Relaxed surfaces of Nb4SiC3 (P63/mmc)

Miller indices refer to the conventional cell with roughly a = 3.2 Å, c = 23.0 Å. A slab's termination, or an adsorbate's site, needn't be the most stable one. Unless it was free, the lattice is the bulk crystal's, which may come from another functional.

A (10-10) slab (18 C, 24 Nb and 6 Si atoms), relaxed in RPBE with the first 32 atoms held:
48
Lattice="3.1988 0 0 0 23.1255 0 0 0 27.7078" pbc="T T F"
C 0 0 11.084
C 0 11.563 11.084
Nb 0 15.357 11.084
Nb 0 19.331 11.084
Nb 1.599 1.33 12.007
Nb 1.599 10.233 12.007
C 1.599 14.175 12.007
C 1.599 20.513 12.007
C 0 2.612 12.931
C 0 8.95 12.931
Nb 0 12.893 12.931
Si 0 17.344 12.931
Nb 0 21.795 12.931
C 1.599 0 13.854
Nb 1.599 3.795 13.854
Nb 1.599 7.768 13.854
C 1.599 11.563 13.854
Nb 1.599 15.357 13.854
Nb 1.599 19.331 13.854
Nb 0 1.33 14.777
Si 0 5.781 14.777
Nb 0 10.233 14.777
C 0 14.175 14.777
C 0 20.513 14.777
C 1.599 2.612 15.701
C 1.599 8.95 15.701
Nb 1.599 12.893 15.701
Nb 1.599 21.795 15.701
C 0 0 16.624
Nb 0 3.795 16.624
Nb 0 7.768 16.624
C 0 11.563 16.624
Si 0 17.344 7.594
Nb 1.599 15.351 8.478
Nb 1.599 19.337 8.478
C 0 14.082 9.164
C 0 20.607 9.164
Si 1.599 17.344 10.129
Nb 1.599 12.924 10.302
Nb 1.599 21.764 10.302
Nb 1.599 1.361 17.406
Nb 1.599 10.201 17.406
Si 1.599 5.781 17.579
C 0 2.519 18.544
C 0 9.044 18.544
Nb 1.599 3.788 19.23
Nb 1.599 7.775 19.23
Si 0 5.781 20.114

A (10-10) slab with H added as an adsorbate (36 C, 1 H, 48 Nb and 12 Si atoms), relaxed in RPBE with the first 80 atoms held:
97
Lattice="6.3976 0 0 0 23.1255 0 0 0 27.7078" pbc="T T F"
Si 0 17.344 6.344
Si 3.199 17.344 6.344
Nb 1.599 15.351 7.228
Nb 4.798 15.351 7.228
Nb 1.599 19.337 7.228
Nb 4.798 19.337 7.228
C 0 14.082 7.914
C 3.199 14.082 7.914
C 0 20.607 7.914
C 3.199 20.607 7.914
Si 1.599 17.344 8.879
Si 4.798 17.344 8.879
Nb 1.599 12.924 9.052
Nb 4.798 12.924 9.052
Nb 1.599 21.764 9.052
Nb 4.798 21.764 9.052
C 0 0 9.834
C 3.199 0 9.834
C 0 11.563 9.834
C 3.199 11.563 9.834
Nb 0 15.357 9.834
Nb 3.199 15.357 9.834
Nb 0 19.331 9.834
Nb 3.199 19.331 9.834
Nb 1.599 1.33 10.757
Nb 4.798 1.33 10.757
Nb 1.599 10.233 10.757
Nb 4.798 10.233 10.757
C 1.599 14.175 10.757
C 4.798 14.175 10.757
C 1.599 20.513 10.757
C 4.798 20.513 10.757
C 0 2.612 11.681
C 3.199 2.612 11.681
C 0 8.95 11.681
C 3.199 8.95 11.681
Nb 0 12.893 11.681
Nb 3.199 12.893 11.681
Si 0 17.344 11.681
Si 3.199 17.344 11.681
Nb 0 21.795 11.681
Nb 3.199 21.795 11.681
C 1.599 0 12.604
C 4.798 0 12.604
Nb 1.599 3.795 12.604
Nb 4.798 3.795 12.604
Nb 1.599 7.768 12.604
Nb 4.798 7.768 12.604
C 1.599 11.563 12.604
C 4.798 11.563 12.604
Nb 1.599 15.357 12.604
Nb 4.798 15.357 12.604
Nb 1.599 19.331 12.604
Nb 4.798 19.331 12.604
Nb 0 1.33 13.527
Nb 3.199 1.33 13.527
Si 0 5.781 13.527
Si 3.199 5.781 13.527
Nb 0 10.233 13.527
Nb 3.199 10.233 13.527
C 0 14.175 13.527
C 3.199 14.175 13.527
C 0 20.513 13.527
C 3.199 20.513 13.527
C 1.599 2.612 14.451
C 4.798 2.612 14.451
C 1.599 8.95 14.451
C 4.798 8.95 14.451
Nb 1.599 12.893 14.451
Nb 4.798 12.893 14.451
Nb 1.599 21.795 14.451
Nb 4.798 21.795 14.451
C 0 0 15.374
C 3.199 0 15.374
Nb 0 3.795 15.374
Nb 3.199 3.795 15.374
Nb 0 7.768 15.374
Nb 3.199 7.768 15.374
C 0 11.563 15.374
C 3.199 11.563 15.374
Nb 1.599 1.331 16.133
Nb 1.599 10.232 16.142
Nb 4.798 1.376 16.161
Nb 4.798 10.189 16.151
Si 4.798 5.79 16.261
Si 1.6 5.816 16.492
C 3.241 2.511 17.289
C 6.355 2.511 17.289
C 3.235 9.063 17.29
C 6.36 9.063 17.289
Nb 1.599 3.635 17.984
Nb 4.798 3.882 17.952
Nb 4.798 7.709 17.962
Nb 1.599 8.041 18.151
Si 0.311 5.792 18.845
Si 2.886 5.792 18.844
H 1.594 8.778 19.824

A (10-10) slab with OH added as an adsorbate (36 C, 1 H, 48 Nb, 1 O and 12 Si atoms), relaxed in RPBE with the first 80 atoms held:
98
Lattice="6.3976 0 0 0 23.1255 0 0 0 27.7078" pbc="T T F"
Si 0 17.344 6.344
Si 3.199 17.344 6.344
Nb 1.599 15.351 7.228
Nb 4.798 15.351 7.228
Nb 1.599 19.337 7.228
Nb 4.798 19.337 7.228
C 0 14.082 7.914
C 3.199 14.082 7.914
C 0 20.607 7.914
C 3.199 20.607 7.914
Si 1.599 17.344 8.879
Si 4.798 17.344 8.879
Nb 1.599 12.924 9.052
Nb 4.798 12.924 9.052
Nb 1.599 21.764 9.052
Nb 4.798 21.764 9.052
C 0 0 9.834
C 3.199 0 9.834
C 0 11.563 9.834
C 3.199 11.563 9.834
Nb 0 15.357 9.834
Nb 3.199 15.357 9.834
Nb 0 19.331 9.834
Nb 3.199 19.331 9.834
Nb 1.599 1.33 10.757
Nb 4.798 1.33 10.757
Nb 1.599 10.233 10.757
Nb 4.798 10.233 10.757
C 1.599 14.175 10.757
C 4.798 14.175 10.757
C 1.599 20.513 10.757
C 4.798 20.513 10.757
C 0 2.612 11.681
C 3.199 2.612 11.681
C 0 8.95 11.681
C 3.199 8.95 11.681
Nb 0 12.893 11.681
Nb 3.199 12.893 11.681
Si 0 17.344 11.681
Si 3.199 17.344 11.681
Nb 0 21.795 11.681
Nb 3.199 21.795 11.681
C 1.599 0 12.604
C 4.798 0 12.604
Nb 1.599 3.795 12.604
Nb 4.798 3.795 12.604
Nb 1.599 7.768 12.604
Nb 4.798 7.768 12.604
C 1.599 11.563 12.604
C 4.798 11.563 12.604
Nb 1.599 15.357 12.604
Nb 4.798 15.357 12.604
Nb 1.599 19.331 12.604
Nb 4.798 19.331 12.604
Nb 0 1.33 13.527
Nb 3.199 1.33 13.527
Si 0 5.781 13.527
Si 3.199 5.781 13.527
Nb 0 10.233 13.527
Nb 3.199 10.233 13.527
C 0 14.175 13.527
C 3.199 14.175 13.527
C 0 20.513 13.527
C 3.199 20.513 13.527
C 1.599 2.612 14.451
C 4.798 2.612 14.451
C 1.599 8.95 14.451
C 4.798 8.95 14.451
Nb 1.599 12.893 14.451
Nb 4.798 12.893 14.451
Nb 1.599 21.795 14.451
Nb 4.798 21.795 14.451
C 0 0 15.374
C 3.199 0 15.374
Nb 0 3.795 15.374
Nb 3.199 3.795 15.374
Nb 0 7.768 15.374
Nb 3.199 7.768 15.374
C 0 11.563 15.374
C 3.199 11.563 15.374
Nb 1.6 1.339 16.142
Nb 1.599 10.226 16.139
Nb 4.798 1.377 16.151
Si 4.796 5.773 16.242
Nb 4.798 10.187 16.161
Si 1.6 5.747 16.475
C 3.227 2.513 17.28
C 6.359 2.508 17.284
C 3.239 9.043 17.29
C 6.356 9.042 17.29
Nb 4.79 3.872 17.941
Nb 4.797 7.659 17.938
Nb 1.599 7.907 17.987
Nb 1.589 3.373 18.337
Si 0.332 5.744 18.802
Si 2.857 5.744 18.805
O 1.602 2.487 20.064
H 0.859 2.246 20.635

A (10-10) slab with OH added as an adsorbate (36 C, 1 H, 48 Nb, 1 O and 12 Si atoms), relaxed in RPBE with the first 80 atoms held:
98
Lattice="6.3976 0 0 0 23.1255 0 0 0 27.7078" pbc="T T F"
Si 0 17.344 6.344
Si 3.199 17.344 6.344
Nb 1.599 15.351 7.228
Nb 4.798 15.351 7.228
Nb 1.599 19.337 7.228
Nb 4.798 19.337 7.228
C 0 14.082 7.914
C 3.199 14.082 7.914
C 0 20.607 7.914
C 3.199 20.607 7.914
Si 1.599 17.344 8.879
Si 4.798 17.344 8.879
Nb 1.599 12.924 9.052
Nb 4.798 12.924 9.052
Nb 1.599 21.764 9.052
Nb 4.798 21.764 9.052
C 0 0 9.834
C 3.199 0 9.834
C 0 11.563 9.834
C 3.199 11.563 9.834
Nb 0 15.357 9.834
Nb 3.199 15.357 9.834
Nb 0 19.331 9.834
Nb 3.199 19.331 9.834
Nb 1.599 1.33 10.757
Nb 4.798 1.33 10.757
Nb 1.599 10.233 10.757
Nb 4.798 10.233 10.757
C 1.599 14.175 10.757
C 4.798 14.175 10.757
C 1.599 20.513 10.757
C 4.798 20.513 10.757
C 0 2.612 11.681
C 3.199 2.612 11.681
C 0 8.95 11.681
C 3.199 8.95 11.681
Nb 0 12.893 11.681
Nb 3.199 12.893 11.681
Si 0 17.344 11.681
Si 3.199 17.344 11.681
Nb 0 21.795 11.681
Nb 3.199 21.795 11.681
C 1.599 0 12.604
C 4.798 0 12.604
Nb 1.599 3.795 12.604
Nb 4.798 3.795 12.604
Nb 1.599 7.768 12.604
Nb 4.798 7.768 12.604
C 1.599 11.563 12.604
C 4.798 11.563 12.604
Nb 1.599 15.357 12.604
Nb 4.798 15.357 12.604
Nb 1.599 19.331 12.604
Nb 4.798 19.331 12.604
Nb 0 1.33 13.527
Nb 3.199 1.33 13.527
Si 0 5.781 13.527
Si 3.199 5.781 13.527
Nb 0 10.233 13.527
Nb 3.199 10.233 13.527
C 0 14.175 13.527
C 3.199 14.175 13.527
C 0 20.513 13.527
C 3.199 20.513 13.527
C 1.599 2.612 14.451
C 4.798 2.612 14.451
C 1.599 8.95 14.451
C 4.798 8.95 14.451
Nb 1.599 12.893 14.451
Nb 4.798 12.893 14.451
Nb 1.599 21.795 14.451
Nb 4.798 21.795 14.451
C 0 0 15.374
C 3.199 0 15.374
Nb 0 3.795 15.374
Nb 3.199 3.795 15.374
Nb 0 7.768 15.374
Nb 3.199 7.768 15.374
C 0 11.563 15.374
C 3.199 11.563 15.374
Nb 1.6 1.373 16.166
Nb 4.797 1.373 16.166
Nb 1.6 10.19 16.166
Nb 4.797 10.19 16.166
Si 1.614 5.781 16.291
Si 4.785 5.781 16.284
C 3.197 2.549 17.321
C 6.397 2.56 17.293
C 3.197 9.014 17.321
C 6.397 9.003 17.293
Nb 1.596 3.847 17.975
Nb 4.799 3.851 17.971
Nb 1.596 7.716 17.975
Nb 4.799 7.712 17.971
Si 3.197 5.781 18.905
Si 6.381 5.781 19.336
O 6.295 5.781 21.045
H 0.767 5.781 21.475

A (10-10) slab with OH added as an adsorbate (36 C, 1 H, 48 Nb, 1 O and 12 Si atoms), relaxed in RPBE with the first 80 atoms held:
98
Lattice="6.3976 0 0 0 23.1255 0 0 0 27.7078" pbc="T T F"
Si 0 17.344 6.344
Si 3.199 17.344 6.344
Nb 1.599 15.351 7.228
Nb 4.798 15.351 7.228
Nb 1.599 19.337 7.228
Nb 4.798 19.337 7.228
C 0 14.082 7.914
C 3.199 14.082 7.914
C 0 20.607 7.914
C 3.199 20.607 7.914
Si 1.599 17.344 8.879
Si 4.798 17.344 8.879
Nb 1.599 12.924 9.052
Nb 4.798 12.924 9.052
Nb 1.599 21.764 9.052
Nb 4.798 21.764 9.052
C 0 0 9.834
C 3.199 0 9.834
C 0 11.563 9.834
C 3.199 11.563 9.834
Nb 0 15.357 9.834
Nb 3.199 15.357 9.834
Nb 0 19.331 9.834
Nb 3.199 19.331 9.834
Nb 1.599 1.33 10.757
Nb 4.798 1.33 10.757
Nb 1.599 10.233 10.757
Nb 4.798 10.233 10.757
C 1.599 14.175 10.757
C 4.798 14.175 10.757
C 1.599 20.513 10.757
C 4.798 20.513 10.757
C 0 2.612 11.681
C 3.199 2.612 11.681
C 0 8.95 11.681
C 3.199 8.95 11.681
Nb 0 12.893 11.681
Nb 3.199 12.893 11.681
Si 0 17.344 11.681
Si 3.199 17.344 11.681
Nb 0 21.795 11.681
Nb 3.199 21.795 11.681
C 1.599 0 12.604
C 4.798 0 12.604
Nb 1.599 3.795 12.604
Nb 4.798 3.795 12.604
Nb 1.599 7.768 12.604
Nb 4.798 7.768 12.604
C 1.599 11.563 12.604
C 4.798 11.563 12.604
Nb 1.599 15.357 12.604
Nb 4.798 15.357 12.604
Nb 1.599 19.331 12.604
Nb 4.798 19.331 12.604
Nb 0 1.33 13.527
Nb 3.199 1.33 13.527
Si 0 5.781 13.527
Si 3.199 5.781 13.527
Nb 0 10.233 13.527
Nb 3.199 10.233 13.527
C 0 14.175 13.527
C 3.199 14.175 13.527
C 0 20.513 13.527
C 3.199 20.513 13.527
C 1.599 2.612 14.451
C 4.798 2.612 14.451
C 1.599 8.95 14.451
C 4.798 8.95 14.451
Nb 1.599 12.893 14.451
Nb 4.798 12.893 14.451
Nb 1.599 21.795 14.451
Nb 4.798 21.795 14.451
C 0 0 15.374
C 3.199 0 15.374
Nb 0 3.795 15.374
Nb 3.199 3.795 15.374
Nb 0 7.768 15.374
Nb 3.199 7.768 15.374
C 0 11.563 15.374
C 3.199 11.563 15.374
O 1.647 14.092 16.088
Nb 1.599 1.358 16.154
Nb 4.798 1.358 16.154
Nb 1.602 10.208 16.15
Nb 4.796 10.209 16.152
Si 1.6 5.781 16.334
Si 4.798 5.78 16.336
H 1.01 13.921 16.797
C 0 2.515 17.294
C 3.199 2.515 17.294
C 0 9.051 17.293
C 3.199 9.052 17.293
Nb 1.599 3.783 17.98
Nb 4.798 3.783 17.981
Nb 1.6 7.781 17.976
Nb 4.798 7.782 17.977
Si 0.001 5.783 18.856
Si 3.198 5.783 18.856

A (10-10) slab (36 C, 48 Nb and 12 Si atoms), relaxed in RPBE with the first 80 atoms held:
96
Lattice="6.3976 0 0 0 23.1255 0 0 0 27.7078" pbc="T T F"
Si 0 17.344 6.344
Si 3.199 17.344 6.344
Nb 1.599 15.351 7.228
Nb 4.798 15.351 7.228
Nb 1.599 19.337 7.228
Nb 4.798 19.337 7.228
C 0 14.082 7.914
C 3.199 14.082 7.914
C 0 20.607 7.914
C 3.199 20.607 7.914
Si 1.599 17.344 8.879
Si 4.798 17.344 8.879
Nb 1.599 12.924 9.052
Nb 4.798 12.924 9.052
Nb 1.599 21.764 9.052
Nb 4.798 21.764 9.052
C 0 0 9.834
C 3.199 0 9.834
C 0 11.563 9.834
C 3.199 11.563 9.834
Nb 0 15.357 9.834
Nb 3.199 15.357 9.834
Nb 0 19.331 9.834
Nb 3.199 19.331 9.834
Nb 1.599 1.33 10.757
Nb 4.798 1.33 10.757
Nb 1.599 10.233 10.757
Nb 4.798 10.233 10.757
C 1.599 14.175 10.757
C 4.798 14.175 10.757
C 1.599 20.513 10.757
C 4.798 20.513 10.757
C 0 2.612 11.681
C 3.199 2.612 11.681
C 0 8.95 11.681
C 3.199 8.95 11.681
Nb 0 12.893 11.681
Nb 3.199 12.893 11.681
Si 0 17.344 11.681
Si 3.199 17.344 11.681
Nb 0 21.795 11.681
Nb 3.199 21.795 11.681
C 1.599 0 12.604
C 4.798 0 12.604
Nb 1.599 3.795 12.604
Nb 4.798 3.795 12.604
Nb 1.599 7.768 12.604
Nb 4.798 7.768 12.604
C 1.599 11.563 12.604
C 4.798 11.563 12.604
Nb 1.599 15.357 12.604
Nb 4.798 15.357 12.604
Nb 1.599 19.331 12.604
Nb 4.798 19.331 12.604
Nb 0 1.33 13.527
Nb 3.199 1.33 13.527
Si 0 5.781 13.527
Si 3.199 5.781 13.527
Nb 0 10.233 13.527
Nb 3.199 10.233 13.527
C 0 14.175 13.527
C 3.199 14.175 13.527
C 0 20.513 13.527
C 3.199 20.513 13.527
C 1.599 2.612 14.451
C 4.798 2.612 14.451
C 1.599 8.95 14.451
C 4.798 8.95 14.451
Nb 1.599 12.893 14.451
Nb 4.798 12.893 14.451
Nb 1.599 21.795 14.451
Nb 4.798 21.795 14.451
C 0 0 15.374
C 3.199 0 15.374
Nb 0 3.795 15.374
Nb 3.199 3.795 15.374
Nb 0 7.768 15.374
Nb 3.199 7.768 15.374
C 0 11.563 15.374
C 3.199 11.563 15.374
Nb 1.599 1.336 16.137
Nb 1.599 10.227 16.137
Nb 4.798 1.374 16.161
Nb 4.798 10.188 16.161
Si 4.798 5.782 16.271
Si 1.599 5.782 16.455
C 3.239 2.514 17.293
C 6.357 2.514 17.293
C 3.239 9.05 17.293
C 6.357 9.05 17.293
Nb 1.599 3.643 17.995
Nb 4.798 3.868 17.967
Nb 4.798 7.696 17.968
Nb 1.599 7.922 17.997
Si 0.292 5.782 18.876
Si 2.907 5.782 18.876

A (10-10) slab with H added as an adsorbate (36 C, 1 H, 48 Nb and 12 Si atoms), relaxed in RPBE with the first 80 atoms held:
97
Lattice="6.3976 0 0 0 23.1255 0 0 0 27.7078" pbc="T T F"
Si 0 17.344 6.344
Si 3.199 17.344 6.344
Nb 1.599 15.351 7.228
Nb 4.798 15.351 7.228
Nb 1.599 19.337 7.228
Nb 4.798 19.337 7.228
C 0 14.082 7.914
C 3.199 14.082 7.914
C 0 20.607 7.914
C 3.199 20.607 7.914
Si 1.599 17.344 8.879
Si 4.798 17.344 8.879
Nb 1.599 12.924 9.052
Nb 4.798 12.924 9.052
Nb 1.599 21.764 9.052
Nb 4.798 21.764 9.052
C 0 0 9.834
C 3.199 0 9.834
C 0 11.563 9.834
C 3.199 11.563 9.834
Nb 0 15.357 9.834
Nb 3.199 15.357 9.834
Nb 0 19.331 9.834
Nb 3.199 19.331 9.834
Nb 1.599 1.33 10.757
Nb 4.798 1.33 10.757
Nb 1.599 10.233 10.757
Nb 4.798 10.233 10.757
C 1.599 14.175 10.757
C 4.798 14.175 10.757
C 1.599 20.513 10.757
C 4.798 20.513 10.757
C 0 2.612 11.681
C 3.199 2.612 11.681
C 0 8.95 11.681
C 3.199 8.95 11.681
Nb 0 12.893 11.681
Nb 3.199 12.893 11.681
Si 0 17.344 11.681
Si 3.199 17.344 11.681
Nb 0 21.795 11.681
Nb 3.199 21.795 11.681
C 1.599 0 12.604
C 4.798 0 12.604
Nb 1.599 3.795 12.604
Nb 4.798 3.795 12.604
Nb 1.599 7.768 12.604
Nb 4.798 7.768 12.604
C 1.599 11.563 12.604
C 4.798 11.563 12.604
Nb 1.599 15.357 12.604
Nb 4.798 15.357 12.604
Nb 1.599 19.331 12.604
Nb 4.798 19.331 12.604
Nb 0 1.33 13.527
Nb 3.199 1.33 13.527
Si 0 5.781 13.527
Si 3.199 5.781 13.527
Nb 0 10.233 13.527
Nb 3.199 10.233 13.527
C 0 14.175 13.527
C 3.199 14.175 13.527
C 0 20.513 13.527
C 3.199 20.513 13.527
C 1.599 2.612 14.451
C 4.798 2.612 14.451
C 1.599 8.95 14.451
C 4.798 8.95 14.451
Nb 1.599 12.893 14.451
Nb 4.798 12.893 14.451
Nb 1.599 21.795 14.451
Nb 4.798 21.795 14.451
C 0 0 15.374
C 3.199 0 15.374
Nb 0 3.795 15.374
Nb 3.199 3.795 15.374
Nb 0 7.768 15.374
Nb 3.199 7.768 15.374
C 0 11.563 15.374
C 3.199 11.563 15.374
Nb 1.601 1.375 16.167
Nb 4.797 1.375 16.167
Nb 1.601 10.188 16.167
Nb 4.797 10.188 16.167
Si 1.617 5.782 16.286
Si 4.781 5.781 16.284
C 3.199 2.549 17.327
C 0 2.567 17.291
C 0 8.996 17.291
C 3.199 9.014 17.328
Nb 1.598 3.854 17.974
Nb 4.799 3.856 17.974
Nb 1.599 7.708 17.974
Nb 4.799 7.707 17.974
Si 3.198 5.781 18.918
Si 0.002 5.781 19.341
H 6.395 5.781 20.857

A (10-10) slab (36 C, 48 Nb and 12 Si atoms), relaxed in RPBE with the first 80 atoms held:
96
Lattice="6.3976 0 0 0 23.1255 0 0 0 27.7078" pbc="T T F"
Si 0 17.344 6.344
Si 3.199 17.344 6.344
Nb 1.599 15.351 7.228
Nb 4.798 15.351 7.228
Nb 1.599 19.337 7.228
Nb 4.798 19.337 7.228
C 0 14.082 7.914
C 3.199 14.082 7.914
C 0 20.607 7.914
C 3.199 20.607 7.914
Si 1.599 17.344 8.879
Si 4.798 17.344 8.879
Nb 1.599 12.924 9.052
Nb 4.798 12.924 9.052
Nb 1.599 21.764 9.052
Nb 4.798 21.764 9.052
C 0 0 9.834
C 3.199 0 9.834
C 0 11.563 9.834
C 3.199 11.563 9.834
Nb 0 15.357 9.834
Nb 3.199 15.357 9.834
Nb 0 19.331 9.834
Nb 3.199 19.331 9.834
Nb 1.599 1.33 10.757
Nb 4.798 1.33 10.757
Nb 1.599 10.233 10.757
Nb 4.798 10.233 10.757
C 1.599 14.175 10.757
C 4.798 14.175 10.757
C 1.599 20.513 10.757
C 4.798 20.513 10.757
C 0 2.612 11.681
C 3.199 2.612 11.681
C 0 8.95 11.681
C 3.199 8.95 11.681
Nb 0 12.893 11.681
Nb 3.199 12.893 11.681
Si 0 17.344 11.681
Si 3.199 17.344 11.681
Nb 0 21.795 11.681
Nb 3.199 21.795 11.681
C 1.599 0 12.604
C 4.798 0 12.604
Nb 1.599 3.795 12.604
Nb 4.798 3.795 12.604
Nb 1.599 7.768 12.604
Nb 4.798 7.768 12.604
C 1.599 11.563 12.604
C 4.798 11.563 12.604
Nb 1.599 15.357 12.604
Nb 4.798 15.357 12.604
Nb 1.599 19.331 12.604
Nb 4.798 19.331 12.604
Nb 0 1.33 13.527
Nb 3.199 1.33 13.527
Si 0 5.781 13.527
Si 3.199 5.781 13.527
Nb 0 10.233 13.527
Nb 3.199 10.233 13.527
C 0 14.175 13.527
C 3.199 14.175 13.527
C 0 20.513 13.527
C 3.199 20.513 13.527
C 1.599 2.612 14.451
C 4.798 2.612 14.451
C 1.599 8.95 14.451
C 4.798 8.95 14.451
Nb 1.599 12.893 14.451
Nb 4.798 12.893 14.451
Nb 1.599 21.795 14.451
Nb 4.798 21.795 14.451
C 0 0 15.374
C 3.199 0 15.374
Nb 0 3.795 15.374
Nb 3.199 3.795 15.374
Nb 0 7.768 15.374
Nb 3.199 7.768 15.374
C 0 11.563 15.374
C 3.199 11.563 15.374
Nb 1.599 1.358 16.153
Nb 4.799 1.358 16.153
Nb 1.599 10.204 16.153
Nb 4.798 10.204 16.153
Si 1.6 5.782 16.336
Si 4.798 5.781 16.336
C 0 2.514 17.294
C 3.199 2.515 17.294
C 0 9.048 17.294
C 3.199 9.048 17.295
Nb 1.599 3.783 17.981
Nb 4.798 3.784 17.981
Nb 1.6 7.78 17.982
Nb 4.798 7.779 17.981
Si 0.001 5.781 18.86
Si 3.198 5.781 18.86

A (10-10) slab (24 C, 32 Nb and 8 Si atoms), relaxed in r2SCAN with the first 48 atoms held:
64
Lattice="3.1911 0 0 0 22.8259 0 0 0 30.4404" pbc="T T F"
C 0 0 11.075
C 0 11.413 11.075
Nb 0 15.186 11.075
Nb 0 19.053 11.075
Nb 1.596 1.324 11.996
Nb 1.596 10.089 11.996
C 1.596 14.003 11.996
C 1.596 20.236 11.996
C 0 2.59 12.917
C 0 8.823 12.917
Nb 0 12.737 12.917
Si 0 17.119 12.917
Nb 0 21.502 12.917
C 1.596 0 13.838
Nb 1.596 3.773 13.838
Nb 1.596 7.64 13.838
C 1.596 11.413 13.838
Nb 1.596 15.186 13.838
Nb 1.596 19.053 13.838
Nb 0 1.324 14.76
Si 0 5.706 14.76
Nb 0 10.089 14.76
C 0 14.003 14.76
C 0 20.236 14.76
C 1.596 2.59 15.681
C 1.596 8.823 15.681
Nb 1.596 12.737 15.681
Si 1.596 17.119 15.681
Nb 1.596 21.502 15.681
C 0 0 16.602
Nb 0 3.773 16.602
Nb 0 7.64 16.602
C 0 11.413 16.602
Nb 0 15.186 16.602
Nb 0 19.053 16.602
Nb 1.596 1.324 17.523
Si 1.596 5.706 17.523
Nb 1.596 10.089 17.523
C 1.596 14.003 17.523
C 1.596 20.236 17.523
C 0 2.59 18.444
C 0 8.823 18.444
Nb 0 12.737 18.444
Nb 0 21.502 18.444
C 1.596 0 19.366
Nb 1.596 3.773 19.366
Nb 1.596 7.64 19.366
C 1.596 11.413 19.366
Si 0 17.119 7.565
Nb 1.596 15.153 8.453
Nb 1.596 19.085 8.453
C 0 13.91 9.161
C 0 20.329 9.161
Si 1.596 17.119 10.08
Nb 1.596 12.76 10.296
Nb 1.596 21.479 10.296
Nb 0 1.347 20.144
Nb 0 10.066 20.144
Si 0 5.706 20.361
C 1.596 2.497 21.279
C 1.596 8.916 21.279
Nb 0 3.74 21.987
Nb 0 7.672 21.987
Si 1.596 5.706 22.875

A (10-10) slab (24 C, 32 Nb and 8 Si atoms), relaxed in r2SCAN with the first 32 atoms held:
64
Lattice="3.1911 0 0 0 22.8259 0 0 0 30.4404" pbc="T T F"
Si 0 17.119 6.315
Nb 1.596 15.153 7.203
Nb 1.596 19.085 7.203
C 0 13.91 7.911
C 0 20.329 7.911
Si 1.596 17.119 8.83
Nb 1.596 12.76 9.046
Nb 1.596 21.479 9.046
C 0 0 9.825
C 0 11.413 9.825
Nb 0 15.186 9.825
Nb 0 19.053 9.825
Nb 1.596 1.324 10.746
Nb 1.596 10.089 10.746
C 1.596 14.003 10.746
C 1.596 20.236 10.746
C 0 2.59 11.667
C 0 8.823 11.667
Nb 0 12.737 11.667
Si 0 17.119 11.667
Nb 0 21.502 11.667
C 1.596 0 12.588
Nb 1.596 3.773 12.588
Nb 1.596 7.64 12.588
C 1.596 11.413 12.588
Nb 1.596 15.186 12.588
Nb 1.596 19.053 12.588
Nb 0 1.324 13.51
Si 0 5.706 13.51
Nb 0 10.089 13.51
C 0 14.003 13.51
C 0 20.236 13.51
C 1.596 2.654 14.337
C 1.596 8.759 14.337
Nb 1.596 12.674 14.353
Nb 1.596 21.565 14.353
Si 1.596 17.119 14.618
C 0 0.023 15.341
Nb 0 3.797 15.346
Nb 0 7.616 15.346
C 0 11.39 15.341
Nb 0 15.082 15.354
Nb 0 19.156 15.354
Nb 1.596 1.391 16.187
Si 1.596 5.706 16.228
Nb 1.596 10.022 16.187
C 1.596 13.957 16.279
C 1.596 20.282 16.279
Nb 0 12.553 17.038
Nb 0 21.686 17.038
C 0 2.608 17.184
C 0 8.805 17.184
C 1.596 0.023 18.073
Nb 1.596 3.858 18.074
Nb 1.596 7.555 18.074
C 1.596 11.39 18.073
Nb 0 1.377 18.85
Nb 0 10.036 18.85
Si 0 5.706 19.096
C 1.596 2.53 19.983
C 1.596 8.883 19.983
Nb 0 3.754 20.717
Nb 0 7.659 20.717
Si 1.596 5.706 21.635
